Relaxed crystal structures

Cs2AuN3 (P4/mmm), relaxed in r2SCAN:
{"group": "P4/mmm", "cell": {"a": 4.101, "c": 10.107}, "sites": [["Au", "1a", 0, 0, 0], ["Cs", "2h", 0.5, 0.5, 0.2256], ["N", "1b", 0, 0, 0.5], ["N", "2g", 0, 0, 0.3835]]}

Cs3Au2N3 (C2/m), relaxed in r2SCAN:
{"group": "C2/m", "cell": {"a": 5.919, "b": 5.928, "c": 13.732, "beta": 95.47}, "sites": [["Cs", "2b", 0, 0.5, 0], ["Cs", "4i", 0.5715, 0, 0.3235], ["Au", "4i", 0.0352, 0, 0.1587], ["N", "2c", 0, 0, 0.5], ["N", "4i", 0.1196, 0, 0.4361]]}

Cs3(N3)Te (Cm), relaxed in r2SCAN:
{"group": "Cm", "cell": {"a": 11.467, "b": 6.305, "c": 7.721, "beta": 97.89}, "sites": [["Cs", "2a", 0, 0, 0], ["Cs", "2a", 0.6792, 0, 0.2656], ["Cs", "2a", 0.3378, 0, 0.6698], ["Te", "2a", 0.3401, 0, 0.172], ["N", "2a", 0.6907, 0, 0.7564], ["N", "2a", 0.6043, 0, 0.8224], ["N", "2a", 0.7776, 0, 0.6897]]}

Cs3(N3)Te (Cm), relaxed in r2SCAN:
{"group": "Cm", "cell": {"a": 11.185, "b": 6.418, "c": 7.813, "beta": 92.45}, "sites": [["Cs", "2a", 0, 0, 0], ["Cs", "2a", 0.3109, 0, 0.3376], ["Cs", "2a", 0.6492, 0, 0.7063], ["N", "2a", 0.5973, 0, 0.2947], ["N", "4b", 0.0961, 0.3165, 0.2976], ["Te", "2a", 0.3235, 0, 0.8365]]}

CuGe2N3 (Imm2), relaxed in r2SCAN:
{"group": "Imm2", "cell": {"a": 9.486, "b": 3.105, "c": 4.536}, "sites": [["Cu", "2a", 0, 0, 0], ["Ge", "4c", 0.3374, 0, 0.0074], ["N", "2b", 0, 0.5, 0.3012], ["N", "4c", 0.3158, 0.5, 0.2401]]}
